Relaxed structures from a DFT study of As on N's site next to interstitial Ga in GaN (P63mc)

They can include metastable forms, forms that only their symmetry keeps from distorting, and reference structures, such as a clean host or a free molecule. Many lattices were held, and may come from another functional. Learned potentials proposed many of the starting structures, and made any amorphous part.

A supercell with the defect (1 As, 79 Ga and 77 N atoms, charge +3), relaxed in r2SCAN:
157
Lattice="11.1438 -2.7574 5.1846 -1.592 -8.2721 10.3692 6.3679 -5.5148 -10.3692" pbc="T T T"
N 7.96 -6.431 -8.386
Ga 6.36 -7.354 -7.778
N 9.576 -7.369 -5.83
N 6.362 -7.35 -5.838
N 12.733 -7.346 -5.783
N 4.785 -4.604 -5.839
Ga 7.967 -6.47 -5.259
Ga 6.385 -9.174 -5.191
Ga 9.544 -9.197 -5.171
Ga 4.779 -6.433 -5.194
Ga 11.137 -6.426 -5.172
N 7.953 -6.501 -3.311
N 6.34 -3.663 -3.286
N 6.361 -9.214 -3.242
N 9.554 -9.205 -3.221
N 12.732 -9.202 -3.214
N 15.912 -9.196 -3.224
N 4.761 -6.423 -3.239
N 11.146 -6.433 -3.201
N 3.164 -3.666 -3.239
Ga 7.986 -4.613 -2.962
Ga 6.335 -7.376 -2.656
Ga 4.765 -10.111 -2.597
Ga 7.958 -10.112 -2.594
Ga 11.143 -10.126 -2.588
Ga 14.328 -10.12 -2.583
Ga 9.547 -7.371 -2.63
Ga 12.768 -7.364 -2.632
Ga 15.921 -7.358 -2.598
Ga 4.774 -4.592 -2.598
N 4.727 -10.166 -0.651
N 6.22 -7.486 -0.692
N 12.819 -7.397 -0.672
N 6.361 -12.87 -0.632
N 7.952 -10.111 -0.635
N 11.17 -10.139 -0.641
N 14.341 -10.12 -0.638
N 3.158 -7.353 -0.647
N 9.59 -7.436 -0.633
N 4.691 -4.587 -0.639
As 7.98 -4.607 -0.645
N 11.249 -4.586 -0.637
N 3.173 -1.831 -0.63
Ga 11.275 -6.507 -0.168
Ga 4.76 -11.979 0.012
Ga 11.152 -11.968 0
Ga 7.95 -11.95 0.005
Ga 14.332 -11.949 0
Ga 6.303 -9.303 -0.007
Ga 9.587 -9.281 0.004
Ga 12.758 -9.232 -0.008
Ga 7.827 -6.866 -0.045
Ga 4.724 -6.427 0.001
Ga 14.374 -6.429 -0.006
Ga 3.108 -3.667 -0.001
Ga 6.108 -3.534 0.13
Ga 1.612 -0.899 0.05
Ga 9.447 -5.464 1.141
N 11.15 -11.968 1.948
N 3.191 -9.184 1.94
N 6.368 -9.191 1.938
N 12.716 -9.183 1.942
N 1.596 -6.426 1.946
N 11.029 -6.37 1.903
N 3.149 -3.676 1.946
N 9.536 -14.692 1.951
N 4.777 -11.953 1.958
N 7.953 -11.953 1.956
N 14.323 -11.948 1.951
N 9.56 -9.247 1.953
N 8.004 -6.477 2.006
N 4.781 -6.423 1.95
N 9.607 -3.71 2.011
N 6.258 -3.621 2.049
Ga 6.366 -12.866 2.602
Ga 9.551 -12.862 2.587
Ga 12.74 -12.869 2.593
Ga 11.161 -10.152 2.602
Ga 4.765 -10.113 2.582
Ga 7.942 -10.13 2.587
Ga 14.322 -10.11 2.588
Ga 3.174 -7.357 2.59
Ga 6.305 -7.388 2.625
Ga 12.757 -7.371 2.58
Ga 1.575 -4.598 2.606
Ga 4.69 -4.607 2.642
Ga 3.186 -1.842 2.594
Ga 6.334 -1.773 2.649
Ga 9.561 -7.528 2.739
Ga 7.772 -4.501 2.745
Ga 11.298 -4.521 2.741
N 14.314 -15.649 4.55
N 9.573 -12.875 4.533
N 12.736 -12.876 4.539
N 1.643 -10.117 4.539
N 4.791 -10.098 4.525
N 7.968 -10.086 4.529
N 11.141 -10.12 4.545
N 3.192 -7.352 4.54
N 6.366 -7.353 4.549
N 12.681 -7.35 4.511
N 1.596 -4.594 4.55
N 6.382 -12.864 4.562
N 9.549 -7.366 4.613
N 4.763 -4.607 4.575
N 7.939 -4.599 4.609
N 11.156 -4.594 4.619
Ga 4.762 -11.931 5.13
Ga 8 -11.926 5.115
Ga 12.736 -14.699 5.194
Ga 11.157 -11.957 5.183
Ga 14.314 -11.951 5.177
Ga 3.215 -9.182 5.186
Ga 6.371 -9.197 5.186
Ga 9.564 -9.221 5.219
Ga 12.72 -9.194 5.182
Ga 7.94 -6.453 5.221
Ga 1.615 -6.425 5.189
Ga 4.769 -6.441 5.205
Ga 11.134 -6.439 5.229
Ga 6.327 -3.666 5.227
Ga 9.545 -3.676 5.217
N 12.75 -14.7 7.134
N 8.016 -11.913 7.06
N 11.167 -11.945 7.136
N 3.201 -9.188 7.137
N 6.366 -9.194 7.136
N 9.573 -9.186 7.149
N 1.602 -6.429 7.138
N 4.78 -6.443 7.146
N 7.954 -6.442 7.152
N 11.139 -6.433 7.152
Ga 9.575 -12.85 7.736
Ga 7.969 -10.082 7.729
Ga 12.756 -12.865 7.771
Ga 1.634 -10.103 7.791
Ga 4.781 -10.113 7.777
Ga 11.16 -10.109 7.779
Ga 6.365 -7.358 7.789
Ga 0.023 -7.325 7.79
Ga 3.189 -7.35 7.78
Ga 9.551 -7.346 7.781
N 4.736 -10.055 9.737
N 11.163 -10.105 9.736
N 8.013 -9.932 9.69
N 6.373 -7.353 9.736
N 3.172 -7.326 9.729
N 9.573 -7.302 9.724
Ga 8.278 -11.634 10.331
Ga 11.251 -11.933 10.379
Ga 6.346 -9.171 10.379
Ga 3.15 -9.139 10.373
Ga 9.63 -9.094 10.371
N 11.195 -11.926 12.33
N 6.364 -9.213 12.33
N 9.555 -9.205 12.317
Ga 7.962 -10.055 12.997
